Relaxed crystal structures

CoO(OH) (R3m), relaxed in r2SCAN+U:
{"group": "R3m", "cell": {"a": 2.849, "c": 13.14}, "sites": [["Co", "3a", 0, 0, 0], ["O", "3a", 0, 0, 0.4074], ["O", "3a", 0, 0, 0.5947], ["H", "3a", 0, 0, 0.4884]]}

CoO(OH) (Pmn21), relaxed in r2SCAN+U:
{"group": "Pmn2_1", "cell": {"a": 2.845, "b": 4.138, "c": 4.652}, "sites": [["Co", "2a", 0, 0.2561, 0], ["O", "2a", 0, 0.4903, 0.3537], ["O", "2a", 0, 0.0083, 0.6474], ["H", "2a", 0, 0.2218, 0.5123]]}

Mg4CoO5 (I4/m), relaxed in r2SCAN+U:
{"group": "I4/m", "cell": {"a": 6.667, "c": 4.215}, "sites": [["Co", "2a", 0, 0, 0], ["Mg", "8h", 0.2001, 0.3982, 0], ["O", "2b", 0, 0, 0.5], ["O", "8h", 0.3039, 0.1024, 0]]}

CoOF (Pnma), no spin, relaxed in r2SCAN+U:
{"group": "Pnma", "cell": {"a": 9.439, "b": 2.827, "c": 4.248}, "sites": [["Co", "4c", 0.144, 0.25, 1.0081], ["O", "4c", 0.7968, 0.25, 0.2325], ["F", "4c", 0.9564, 0.25, 0.772]]}

CoOF (Pnma), relaxed in r2SCAN+U:
{"group": "Pnma", "cell": {"a": 9.311, "b": 3.029, "c": 4.828}, "sites": [["Co", "4c", 0.1553, 0.25, 1.0365], ["O", "4c", 0.7698, 0.25, 0.1691], ["F", "4c", 0.9737, 0.25, 0.8017]]}

CoO(OH) (Cm), relaxed in r2SCAN+U:
{"group": "Cm", "cell": {"a": 14.077, "b": 2.837, "c": 4.25, "beta": 92.37}, "sites": [["Co", "2a", 0, 0, 0], ["Co", "2a", 0.3343, 0, 0.4821], ["Co", "2a", 0.6621, 0, 0.506], ["O", "2a", 0.7835, 0, 0.7125], ["O", "2a", 0.2137, 0, 0.2771], ["O", "2a", 0.8801, 0, 0.2159], ["O", "2a", 0.1173, 0, 0.7749], ["O", "2a", 0.4529, 0, 0.7309], ["O", "2a", 0.5449, 0, 0.2607], ["H", "2a", 0.8326, 0, 1.0241], ["H", "2a", 0.1655, 0, -0.0354], ["H", "2a", 0.4953, 0, 0.5258]]}

CoO(OH) (Cmc21), no spin, relaxed in r2SCAN+U:
{"group": "Cmc2_1", "cell": {"a": 2.837, "b": 11.838, "c": 3.783}, "sites": [["Co", "4a", 0, 0.6824, 0.25], ["O", "4a", 0, 0.2904, 0.2476], ["O", "4a", 0, 0.0764, 0.2408], ["H", "4a", 0, 0.0242, 0.4473]]}
